Relaxed structures: I-42d CuInTe2(001) on Fd-3m Ge(100)

2 cells of CuInTe2(001) on 5 of Ge(100), with [110] along [01-3]; the film is strained by +1.9% and +1.9% in the plane and −2.5% along its normal. The learned potential PET-MAD placed the film on the substrate, for up to three pairs of terminations. DFT then relaxed up to 6 Å on each side of the interface, with the rest of the substrate held and the rest of the film rigid, and the same atoms of each slab alone.

The interface (16 Cu, 80 Ge, 10 H, 16 In and 32 Te atoms), relaxed in r2SCAN+rVV10:
154
Lattice="4.0008 8.0016 0 -8.0016 4.0008 0 0 0 61.44" pbc="T T F"
H -2.807 2.016 6.829
H -1.188 2.007 6.834
H -6.807 6.016 6.829
H -5.189 6.008 6.834
H -2.807 6.016 6.829
H -1.188 6.008 6.834
H 1.194 6.016 6.829
H 2.812 6.008 6.834
H -2.807 10.017 6.829
H -1.188 10.009 6.834
Ge -3.996 2.009 7.773
Ge 0.005 2.009 7.773
Ge -3.996 6.01 7.773
Ge 0.005 6.01 7.773
Ge -3.996 10.011 7.773
Ge 0.003 0.008 9.151
Ge -3.997 4.009 9.151
Ge 0.003 4.009 9.151
Ge -3.997 8.01 9.151
Ge 0.003 8.01 9.151
Ge -5.998 4.005 10.56
Ge -1.997 4.005 10.56
Ge 2.004 4.005 10.56
Ge -1.997 8.006 10.56
Ge 2.004 8.006 10.56
Ge -1.999 2.005 11.981
Ge -6 6.005 11.981
Ge -1.999 6.005 11.981
Ge 2.001 6.005 11.981
Ge -2 10.006 11.981
Ge -4.001 2 13.397
Ge 0 2 13.397
Ge -4.001 6.001 13.397
Ge 0 6.001 13.397
Ge -4.001 10.002 13.397
Ge 0 0 14.812
Ge -4.001 4.001 14.812
Ge 0 4.001 14.812
Ge -4.001 8.002 14.812
Ge 0 8.002 14.812
Ge -6.001 4.001 16.226
Ge -2 4.001 16.226
Ge 2 4.001 16.226
Ge -2 8.002 16.226
Ge 2 8.002 16.226
Ge -2 2 17.641
Ge -6.001 6.001 17.641
Ge -2 6.001 17.641
Ge 2 6.001 17.641
Ge -2 10.002 17.641
Ge -4.001 2 19.055
Ge 0 2 19.055
Ge -4.001 6.001 19.055
Ge 0 6.001 19.055
Ge -4.001 10.002 19.055
Ge 0 0 20.47
Ge -4.001 4.001 20.47
Ge 0 4.001 20.47
Ge -4.001 8.002 20.47
Ge 0 8.002 20.47
Ge -6.001 4.001 21.884
Ge -2 4.001 21.884
Ge 2 4.001 21.884
Ge -2 8.002 21.884
Ge 2 8.002 21.884
Ge -2 2 23.299
Ge -6.001 6.001 23.299
Ge -2 6.001 23.299
Ge 2 6.001 23.299
Ge -2 10.002 23.299
Ge -0.015 1.922 24.659
Ge -4.008 2.084 24.747
Ge -3.984 6.056 24.746
Ge -0.001 6.097 24.68
Ge -3.991 9.914 24.738
Ge -0.001 3.997 25.874
Ge -3.986 11.917 26.093
Ge -4.003 4.106 26.201
Ge -0.047 8.095 26.163
Ge -4 7.98 26.313
Ge -1.85 4.1 27.417
Ge 1.803 3.897 27.465
Ge 2.008 7.985 27.494
Ge -6.057 4.197 27.584
Ge -1.939 8.063 27.802
Ge -1.322 2.034 28.646
Ge 1.362 5.931 28.729
Ge -1.188 5.971 28.966
Ge -6.75 6.054 29.137
Ge -1.885 10.289 29.085
Te -3.382 2.52 30.284
Te -5.026 8.918 30.512
In -2.065 5 31.298
In -3.394 11.128 31.287
Cu -6.159 6.697 31.365
Cu 0.285 9.074 32.264
Te -0.054 3.655 32.919
Te -4.168 6.009 32.941
Te 2.315 7.959 33.074
Te -1.937 9.564 33.239
In 1.052 5.804 34.456
Cu -0.957 1.897 34.564
In -4.952 3.829 34.584
Cu -3.071 7.677 34.604
Te -2.763 2.901 36.069
Te -7.159 4.775 36.071
Te -1.158 6.775 36.071
Te -4.763 8.902 36.069
Cu -1.962 4.838 37.581
In -5.962 6.84 37.581
In 0.039 8.841 37.581
Cu -3.962 10.839 37.581
Te -0.023 4.04 39.095
Te -3.896 5.646 39.094
Te 2.105 7.646 39.094
Te -2.023 10.042 39.095
In -0.959 1.843 40.605
Cu -4.957 3.843 40.605
Cu 1.044 5.843 40.605
In -2.959 7.844 40.605
Te -3.159 2.775 42.118
Te -6.763 4.901 42.115
Te -0.762 6.901 42.115
Te -5.159 8.776 42.118
In -1.962 4.84 43.628
Cu -5.963 6.838 43.627
Cu 0.039 8.839 43.627
In -3.962 10.841 43.628
Te 0.105 3.645 45.14
Te -4.024 6.041 45.141
Te 1.978 8.041 45.141
Te -1.896 9.646 45.14
Cu -0.957 1.842 46.651
In -4.96 3.844 46.651
In 1.042 5.844 46.651
Cu -2.957 7.843 46.651
Te -2.763 2.901 48.162
Te -7.159 4.775 48.164
Te -1.158 6.775 48.164
Te -4.763 8.902 48.162
Cu -1.965 4.823 49.698
In -5.971 6.875 49.653
In 0.03 8.875 49.653
Cu -3.965 10.824 49.698
Te -0.029 3.998 51.233
Te -3.964 5.605 51.185
Te 2.037 7.605 51.185
Te -2.029 9.999 51.233
In -0.33 1.494 52.512
In -2.331 7.495 52.512
Cu -5.6 4.202 52.576
Cu 0.401 6.202 52.576
Te -6.967 4.617 54.602
Te -0.965 6.618 54.602

The strained slab of I-42d CuInTe2(001) alone (16 Cu, 16 In and 32 Te atoms), relaxed in r2SCAN+rVV10:
64
Lattice="4.0008 8.0016 0 -8.0016 4.0008 0 0 0 38.4" pbc="T T F"
Te -2.827 2.719 6.723
Te -4.827 8.719 6.723
In -2.249 4.297 8.755
Cu -5.679 7.586 8.758
Cu 0.322 9.586 8.758
In -4.25 10.298 8.755
Te 0.177 3.727 10.126
Te -4.006 6.098 10.072
Te 1.995 8.099 10.072
Te -1.824 9.728 10.126
Cu -0.94 1.898 11.616
Cu -2.94 7.899 11.616
In -4.965 3.95 11.652
In 1.036 5.95 11.652
Te -2.763 2.968 13.15
Te -7.16 4.842 13.153
Te -1.159 6.843 13.153
Te -4.764 8.969 13.15
Cu -1.962 4.905 14.663
In -5.963 6.907 14.663
In 0.038 8.908 14.663
Cu -3.963 10.906 14.663
Te -0.023 4.108 16.177
Te -3.897 5.713 16.176
Te 2.104 7.713 16.176
Te -2.024 10.109 16.177
In -0.96 1.911 17.687
Cu -4.958 3.91 17.686
Cu 1.043 5.91 17.686
In -2.96 7.912 17.687
Te -3.159 2.842 19.2
Te -6.764 4.968 19.197
Te -0.763 6.968 19.197
Te -5.16 8.843 19.2
In -1.962 4.907 20.71
Cu -5.963 6.905 20.709
Cu 0.038 8.906 20.709
In -3.963 10.908 20.71
Te 0.104 3.712 22.222
Te -4.024 6.108 22.223
Te 1.977 8.108 22.223
Te -1.897 9.714 22.222
Cu -0.957 1.909 23.733
In -4.96 3.911 23.733
In 1.041 5.911 23.733
Cu -2.958 7.911 23.733
Te -2.763 2.968 25.243
Te -7.16 4.842 25.246
Te -1.159 6.843 25.246
Te -4.764 8.969 25.243
In -5.972 6.942 26.735
In 0.029 8.942 26.735
Cu -1.966 4.89 26.78
Cu -3.966 10.891 26.78
Te -0.03 4.065 28.315
Te -3.965 5.672 28.267
Te 2.037 7.673 28.267
Te -2.03 10.067 28.315
In -0.331 1.561 29.594
In -2.332 7.563 29.594
Cu -5.601 4.269 29.658
Cu 0.4 6.269 29.658
Te -6.967 4.685 31.684
Te -0.966 6.685 31.684
